Relaxed surfaces of VCr2MnTe6 (I41/amd)

Miller indices refer to the conventional cell with roughly a = 8.1 Å, c = 34.1 Å. A slab's termination, or an adsorbate's site, needn't be the most stable one. Unless it was free, the lattice is the bulk crystal's, which may come from another functional.

A (103) slab (16 Cr, 8 Mn, 48 Te and 8 V atoms, net moment 96 μB), relaxed in r2SCAN with the first 31 atoms held:
80
Lattice="8.0991 0 0 -4.0496 20.857 0 0 0 27.6509" pbc="T T F"
Te 6.074 1.072 12.014
Te 2.025 8.02 12.084
Te 6.074 8.195 12.136
Te -2.025 15.001 12.065
Te 2.025 15.091 12.13
Te 2.025 1.178 12.163
Te 0.148 4.486 12.185
Te 3.902 4.486 12.185
Te -0.175 11.398 12.156
Te 4.225 11.398 12.156
Te 0.115 18.381 12.178
Te 3.934 18.381 12.178
Mn 2.025 12.593 13.012
Mn 6.074 5.72 13.069
Cr 2.025 17.276 13.788
V 2.025 3.352 13.863
Cr 6.074 10.285 13.939
Mn 6.074 0.985 14.658
Mn -2.025 14.969 14.715
Te 0.148 2.218 15.542
Te 3.902 2.218 15.542
Te -0.115 9.18 15.549
Te 4.165 9.18 15.549
Te 2.025 5.527 15.563
Te -2.025 12.47 15.597
Te 0.175 16.163 15.57
Te 3.874 16.163 15.57
Te 2.025 19.366 15.591
Te -2.025 19.542 15.643
Te 6.074 5.632 15.713
Te 2.025 12.56 15.662
Cr -2.025 15.051 7.868
Te 6.074 3.013 8.847
Te -0.142 6.825 8.843
Te 4.192 6.825 8.843
Te 2.025 17.329 8.859
Te 2.025 3.276 8.983
Te 2.025 10.334 8.976
Te 6.074 10.393 9.049
Te -0.045 13.833 8.979
Te 4.094 13.833 8.979
Te -2.025 17.343 9.074
Te -0.01 20.703 9.138
Te 4.06 20.703 9.138
V 2.025 7.882 9.479
Mn 6.074 5.25 10.2
Cr 0.029 2.16 10.521
Cr 4.021 2.16 10.521
V 2.025 5.529 10.472
Cr -0.102 9.25 10.547
Cr 4.152 9.25 10.547
Cr -2.025 12.716 10.548
V 0.161 16.187 10.475
V 3.889 16.187 10.475
Cr 2.025 19.53 10.569
Mn -2.025 19.663 10.712
Mn 2.025 7.871 17.024
Cr 0.016 4.486 17.173
Cr 4.034 4.486 17.173
Cr 6.074 8.003 17.168
Cr 2.025 15.061 17.177
Cr -0.075 18.443 17.226
Cr 4.125 18.443 17.226
V 2.025 0.78 17.291
V -0.257 11.291 17.293
V 4.306 11.291 17.293
Mn 6.074 1.135 17.636
Cr 2.025 12.536 18.295
Te 2.025 3.264 18.553
Te 0.001 6.793 18.583
Te 4.049 6.793 18.583
Te -2.025 17.33 18.637
Te -0.059 13.826 18.688
Te 4.108 13.826 18.688
Te 2.025 17.3 18.656
Te 6.074 3.549 18.772
Te 2.025 10.078 18.757
Te -0.032 20.67 18.804
Te 4.081 20.67 18.804
Te 6.074 10.168 18.953

A (103) slab (16 Cr, 8 Mn, 48 Te and 8 V atoms, net moment 96 μB), relaxed in r2SCAN with the first 40 atoms held:
80
Lattice="8.0991 0 0 -4.0496 20.857 0 0 0 29.3509" pbc="T T F"
Te 2.025 12.494 11.938
Te 6.074 5.566 11.989
Te -2.025 19.442 12.008
Te -0.175 1.963 12.08
Te 4.225 1.963 12.08
Te 2.025 5.656 12.054
Te 0.115 8.946 12.102
Te 3.934 8.946 12.102
Te -2.025 12.6 12.087
Te -0.148 15.908 12.109
Te 4.197 15.908 12.109
Te 2.025 19.617 12.06
Mn 2.025 3.157 12.936
Mn 2.025 17.142 12.993
Cr 2.025 7.841 13.712
V -2.025 14.774 13.788
Cr 6.074 0.85 13.863
Mn 6.074 5.534 14.639
Mn 2.025 12.407 14.582
Te 6.074 3.035 15.521
Te 0.175 6.728 15.495
Te 3.874 6.728 15.495
Te 2.025 9.931 15.515
Te -0.148 13.64 15.466
Te 4.197 13.64 15.466
Te -2.025 16.948 15.488
Te 0.115 20.602 15.473
Te 3.934 20.602 15.473
Te 2.025 3.125 15.586
Te 6.074 10.107 15.567
Te 2.025 17.054 15.637
Cr 2.025 19.433 17.036
V 0 1.987 17.079
V 4.05 1.987 17.079
Cr 2.025 5.397 17.122
Cr -0.073 8.962 17.096
Cr 4.122 8.962 17.096
V -2.025 12.415 17.079
Cr -0.073 15.868 17.063
Cr 4.122 15.868 17.063
Te 2.025 7.955 8.699
Te -0.034 18.365 8.839
Te 4.083 18.365 8.839
Te 6.074 8.057 8.892
Te 2.025 14.55 8.861
Te 6.074 0.821 9.013
Te 0.059 4.305 8.964
Te 3.991 4.305 8.964
Te -0.005 11.333 9.075
Te 4.055 11.333 9.075
Te -2.025 14.857 9.092
Cr 6.074 5.595 9.352
Mn 2.025 16.982 9.95
V -2.025 17.33 10.296
V 0.256 6.843 10.364
V 3.793 6.843 10.364
Cr 6.074 3.084 10.48
Cr 2.025 10.125 10.485
Cr -0.01 13.64 10.482
Cr 4.06 13.64 10.482
Cr 0.037 20.484 10.534
Cr 4.012 20.484 10.534
Mn 6.074 10.251 10.638
Mn -2.025 19.338 16.902
Te -0.035 18.261 18.448
Te 4.085 18.261 18.448
Te 2.025 7.777 18.525
Te 2.025 0.746 18.625
Te 6.074 0.87 18.609
Te 6.074 7.705 18.629
Te -2.025 14.736 18.61
Te 0.048 4.27 18.689
Te 4.001 4.27 18.689
Te -0.03 11.247 18.65
Te 4.079 11.247 18.65
Te 2.025 15.299 18.849
Mn 2.025 12.79 19.238
V 6.074 10.015 19.672
Cr 2.025 3.051 19.808
Te 6.074 9.947 22.049

A (001) slab (8 Cr, 4 Mn, 24 Te and 4 V atoms, net moment 48.1 μB), relaxed in r2SCAN:
40
Lattice="8.0991 0 0 0 8.0991 0 0 0 28.8982" pbc="T T F"
Te 0 4.282 7.111
Te 0 7.866 7.111
Te 4.05 4.262 7.538
Te 4.05 7.887 7.538
Cr 2.001 6.074 7.668
Cr 6.098 6.074 7.668
Mn 0 2.025 8.52
Te 2.114 2.025 10.22
Te 5.985 2.025 10.22
V 4.05 0.083 10.286
V 4.05 3.966 10.286
Te 2.217 6.074 10.3
Te 5.882 6.074 10.3
Mn 0 6.074 11.727
Te 4.05 0.114 13.016
Cr 2.095 2.025 12.972
Cr 6.004 2.025 12.972
Te 4.05 3.936 13.016
Te 0 0.185 13.161
Te 0 3.865 13.161
Te 1.84 2.025 15.737
Te 6.259 2.025 15.737
Cr 0 4.119 15.926
Te 1.911 6.074 15.883
Te 6.188 6.074 15.883
Cr 0 8.029 15.926
Mn 4.05 2.025 17.171
Te 4.05 4.242 18.598
V 1.942 6.074 18.612
V 6.157 6.074 18.612
Te 4.05 7.907 18.598
Te 0 4.139 18.678
Te 0 8.01 18.678
Mn 0 2.025 20.378
Cr 4.05 0.024 21.23
Cr 4.05 4.025 21.23
Te 2.237 6.074 21.36
Te 5.862 6.074 21.36
Te 2.258 2.025 21.788
Te 5.841 2.025 21.788

A (110) slab (16 Cr, 8 Mn, 48 Te and 8 V atoms, net moment 97 μB), relaxed in r2SCAN with the first 40 atoms held:
80
Lattice="11.4539 0 0 -5.7269 16.9535 0 0 0 24.7062" pbc="T T F"
Mn 7.159 9.938 10.143
Mn 1.432 15.492 10.143
Te 8.466 2.931 11.451
Te 5.851 5.546 11.451
Te 2.759 8.532 11.471
Te 0.082 11.234 11.494
Cr 2.812 11.274 11.524
Te -2.945 14.196 11.494
Cr 5.779 14.156 11.524
Te -5.622 16.898 11.471
V 2.863 0 11.575
Cr 5.675 2.797 11.627
Cr 8.642 5.68 11.627
V 0 8.477 11.575
Te 5.622 0.056 11.68
Te 2.945 2.758 11.657
Te -0.082 5.719 11.657
Te -2.759 8.421 11.68
Te 5.603 11.408 11.699
Te 2.988 14.023 11.699
Mn 10.022 1.462 13.007
Mn 4.295 7.015 13.007
Te 2.968 0.056 14.334
Te -0.105 8.421 14.334
Te 2.988 11.408 14.315
Te 5.603 14.023 14.315
V 5.727 0 14.439
Cr 2.915 2.797 14.387
Te 5.645 2.758 14.357
Cr -0.052 5.68 14.387
Te 8.672 5.719 14.357
V -2.863 8.477 14.439
Te 5.831 8.532 14.543
Te -2.945 11.234 14.52
Cr 5.779 11.274 14.49
Te 0.082 14.196 14.52
Cr 2.812 14.156 14.49
Te 2.759 16.898 14.543
Te 0.124 2.931 14.563
Te 2.739 5.546 14.563
Te -0.064 2.857 8.221
Te 2.928 5.62 8.221
Te 8.713 0.083 8.484
Te 5.605 8.393 8.484
Te -2.75 11.47 8.522
Te -0.113 13.96 8.522
Te 2.718 0.075 8.678
Te 0.145 8.401 8.678
Cr 8.625 2.78 8.815
Te 5.759 2.952 8.799
Te 8.558 5.524 8.799
Cr 5.692 5.696 8.815
Te 2.7 11.097 8.753
Te 5.89 14.333 8.753
V 11.385 0.113 8.894
Mn 2.772 2.869 8.908
Mn 0.092 5.608 8.908
V 2.932 8.363 8.894
Cr -0.036 11.265 8.912
Cr -2.827 14.165 8.912
Mn 1.371 9.99 15.995
Mn -4.235 15.441 15.995
V 8.846 0.22 17.137
V 5.471 8.257 17.137
Cr -2.841 11.288 17.098
Cr -0.023 14.142 17.098
Cr -0.032 2.733 17.171
Te 2.726 2.978 17.181
Te 0.137 5.499 17.181
Cr 2.896 5.744 17.171
Te 8.302 8.578 17.207
Te 0.288 16.852 17.207
Te 5.878 11.049 17.254
Te 2.713 14.381 17.254
Te 8.729 2.752 17.52
Te 5.588 5.725 17.52
Te 0.002 0.044 17.619
Te 2.861 8.433 17.619
Te -0.163 11.462 17.606
Te -2.701 13.968 17.606

A (101) slab (16 Cr, 8 Mn, 48 Te and 8 V atoms, net moment 96 μB), relaxed in r2SCAN with the first 40 atoms held:
80
Lattice="8.0991 0 0 -4.0496 17.4305 0 0 0 30.5039" pbc="T T F"
Te -0.115 2.682 11.52
Te 4.165 2.682 11.52
Te 2.025 11.371 11.632
Te -2.025 11.525 11.731
Cr -2.025 14.256 12.128
Mn 6.074 6.823 12.509
Te -2.025 16.94 12.692
Te 2.025 17.048 12.718
Te 0.148 8.299 12.861
Te 3.902 8.299 12.861
Cr 6.074 2.267 13.427
Cr 0.073 10.965 13.498
Cr 3.977 10.965 13.498
Te -0.175 13.639 14.137
Te 4.225 13.639 14.137
Te 6.074 4.883 14.308
Te 2.025 5.065 14.289
Mn 2.025 15.068 14.478
V 2.025 7.774 14.818
Mn 2.025 0.481 15.158
Te 2.025 10.483 15.346
Te -2.025 10.666 15.328
Te -0.175 1.91 15.499
Te 4.225 1.91 15.499
Cr 0.073 4.583 16.137
Cr 3.977 4.583 16.137
Cr -2.025 13.282 16.208
Te 0.148 7.25 16.774
Te 3.902 7.25 16.774
Te -2.025 15.931 16.918
Te 2.025 16.039 16.944
Mn -2.025 8.726 17.127
Cr 6.074 1.292 17.508
Te 6.074 4.024 17.905
Te 2.025 4.178 18.004
Te -0.115 12.867 18.116
Te 4.165 12.867 18.116
V 2.025 6.834 18.757
V 0 15.549 18.757
V 4.05 15.549 18.757
Te -2.025 12.869 7.583
Te 0.045 3.924 7.862
Te 4.005 3.924 7.862
Te 0.117 9.088 8.736
Te 3.933 9.088 8.736
Te 2.025 0.39 8.805
Cr 0.226 6.429 8.785
Cr 3.823 6.429 8.785
Cr -2.025 15.085 8.893
Mn -2.025 10.695 9.124
Te 6.074 0.535 9.159
Cr 6.074 3.211 9.576
Mn 2.025 3.194 9.652
Te 6.074 5.916 10.062
Te 0.051 14.665 10.396
Te 3.999 14.665 10.396
Te 2.025 5.957 10.627
V 2.025 8.735 10.728
V -3.93 17.351 10.745
V -0.12 17.351 10.745
Te 2.025 9.58 19.238
Te 0.017 0.848 19.258
Te 4.032 0.848 19.258
Te -2.025 9.726 19.628
Mn 2.025 12.379 20.035
Cr -2.025 12.502 20.045
Mn 6.074 4.489 20.584
Te -2.025 15.181 20.625
Te -0.031 6.486 20.673
Te 4.08 6.486 20.673
Te 2.025 15.177 20.692
Cr 6.074 0.454 20.795
Cr 0.182 9.259 21.16
Cr 3.868 9.259 21.16
Te -0.021 11.86 21.819
Te 4.071 11.86 21.819
V 2.025 6.644 22.181
Te 6.074 2.524 22.33
Te 2.025 8.962 23.21
Te 2.025 4.925 23.803
